Relaxed surfaces of BaGa2As2 (P2/m)

Miller indices refer to the conventional cell with roughly a = 9.9 Å, b = 4.1 Å, c = 12.8 Å, beta = 95.8°. A slab's termination, or an adsorbate's site, needn't be the most stable one. Unless it was free, the lattice is the bulk crystal's, which may come from another functional.

A (210) slab (32 As, 16 Ba and 32 Ga atoms), relaxed in r2SCAN:
80
Lattice="12.8463 0 0 1.0688 12.827 0 0 0 27.0788" pbc="T T F"
Ba 4.411 7.215 8.474
As 4.248 10.523 8.466
Ba 6.922 3.665 8.635
Ba 1.025 10.047 8.601
As 12.698 0.411 8.689
Ga 3.928 1.558 8.736
As 3.699 3.997 8.665
Ga 6.629 10.942 8.712
Ga 1.27 4.4 8.85
As 7.65 6.812 8.793
As 6.163 0.515 8.866
As 1.063 6.846 8.896
As 10.008 3.27 8.971
Ga 3.3 12.763 8.986
Ba 10.519 12.825 8.966
Ga 11.504 7.243 9.084
As 10.732 9.567 9.18
Ga 12.378 2.779 9.38
Ga 9.754 5.673 9.536
Ga 8.237 9.153 9.479
Ga 3.996 4.31 11.201
Ga 5.694 0.817 11.409
Ga 1.343 7.162 11.457
As 3.149 0.528 11.563
Ga 11.419 9.985 11.63
As 3.809 6.768 11.711
Ba 4.336 10.015 11.723
Ba 12.833 0.019 11.918
As 12.87 3.244 11.943
As 6.19 3.264 11.897
Ba 7.001 6.42 11.944
As 1.04 9.622 11.895
As 7.717 9.582 11.982
As 10.17 6.102 12.149
Ba 9.519 2.817 12.196
As 10.703 12.352 12.257
Ga 2.47 2.84 12.351
Ga 12.607 5.669 12.619
Ga 8.202 11.997 12.655
Ga 9.908 8.538 12.825
Ga 4.008 6.937 14.254
Ga 5.713 3.478 14.423
Ga 1.308 9.806 14.459
Ga 11.446 12.635 14.727
As 3.212 3.123 14.821
As 3.746 9.373 14.93
Ba 4.396 12.658 14.883
As 6.198 5.893 15.097
Ba 6.914 9.055 15.135
As 1.045 12.231 15.136
Ba 12.86 2.629 15.161
As 12.875 5.853 15.184
As 7.725 12.21 15.182
Ga 2.496 5.489 15.448
Ba 9.579 5.46 15.356
As 10.106 8.706 15.368
As 9.697 2.12 15.516
Ga 12.572 8.313 15.622
Ga 7.153 1.831 15.67
Ga 9.92 11.165 15.878
Ga 4.161 9.802 17.543
Ga 5.678 6.321 17.6
Ga 1.537 12.695 17.698
As 3.183 5.908 17.898
Ga 2.411 8.232 17.995
Ba 3.397 2.65 18.113
Ga 10.615 2.712 18.092
As 3.907 12.204 18.108
As 6.684 2.132 18.213
As 12.852 8.629 18.183
Ga 12.645 11.075 18.229
Ga 8.918 1.089 18.343
As 6.265 8.663 18.286
As 12.994 2.237 18.39
Ga 7.286 4.533 18.367
As 10.216 11.478 18.413
Ba 6.993 11.81 18.444
Ba 12.89 5.428 18.477
As 9.667 4.952 18.613
Ba 9.504 8.26 18.605

A (001) slab (8 As, 4 Ba and 8 Ga atoms), relaxed in r2SCAN with the first 9 atoms held:
20
Lattice="4.1208 0 0 0 9.8869 0 0 0 26.5864" pbc="T T F"
Ga 2.06 4.27 11.585
Ba 2.06 8.338 11.553
As 0 5.724 11.938
As 0 0.973 12.043
Ga 2.06 2.249 12.896
Ga 0 5.973 14.45
As 2.06 7.41 14.842
Ba 0 0 15.12
As 2.06 2.477 15.397
As 2.06 8.162 8.195
Ga 0 9.526 8.46
Ba 0 5.621 8.645
As 2.06 3.231 9.245
Ga 0 1.827 9.633
Ga 0 3.897 15.763
Ga 2.06 7.919 17.442
Ga 2.06 5.601 18.137
As 0 9.114 18.249
As 0 4.217 18.33
Ba 2.06 1.649 18.593

A (110) slab (24 As, 12 Ba and 24 Ga atoms), relaxed in r2SCAN with the first 23 atoms held:
60
Lattice="10.7113 0 0 -1.2819 12.7822 0 0 0 27.1983" pbc="T T F"
Ga 7.599 5.414 11.7
Ga 1.866 9.103 11.698
As 8.227 2.93 11.859
Ba 7.844 12.623 12.104
As 8.743 9.534 12.35
Ga 4.392 3.361 12.511
Ga 9.371 7.05 12.508
As 5.419 5.652 13.035
As 4.765 12.306 13.041
Ga 6.258 2.02 13.233
Ba 5.621 9.005 13.26
Ga 2.027 0.448 13.637
As 2.257 2.953 13.837
Ba 2.337 6.153 14.005
As 2.417 9.352 14.172
Ga 2.646 11.858 14.372
Ba 9.763 3.3 14.749
Ga 9.127 10.286 14.776
As 10.619 -0.001 14.968
As 9.966 6.653 14.974
Ga 6.013 5.255 15.501
Ga 0.281 8.944 15.498
As 6.642 2.771 15.659
As 9.929 3.044 7.999
Ba -1.199 12.714 8.089
Ga 9.271 5.29 8.391
As -0.475 9.638 8.53
Ga -0.212 7.352 9.019
As 6.514 12.366 9.128
As 7.01 5.808 9.221
Ga 8.088 2.002 9.259
Ba 7.096 9.218 9.308
Ga 6.235 3.465 9.413
As 3.923 3.02 10.036
Ba 3.944 6.284 10.067
Ga 3.868 0.561 10.374
As 4.024 9.376 10.387
Ga 4.481 11.781 10.505
Ba 0.756 3.348 10.858
Ga -0.025 10.358 10.891
As 1.544 0.088 11.086
As 0.854 6.766 11.172
Ba 6.227 12.466 16.008
As 7.172 9.4 16.223
Ga 7.833 6.829 16.348
Ga 2.689 3.393 16.402
Ga 4.491 1.796 16.471
As 3.847 5.569 16.83
As 3.145 12.154 16.865
Ba 3.951 8.835 17.16
Ga 0.257 0.499 17.472
Ga 0.841 11.698 17.615
As 0.609 2.906 17.696
Ba 0.793 6.008 17.962
As 0.787 9.237 17.996
Ga 7.921 10.524 18.374
Ba 8.252 3.132 18.683
As 8.362 6.352 18.769
Ga 9.196 8.566 18.761
As 8.972 0.006 18.899
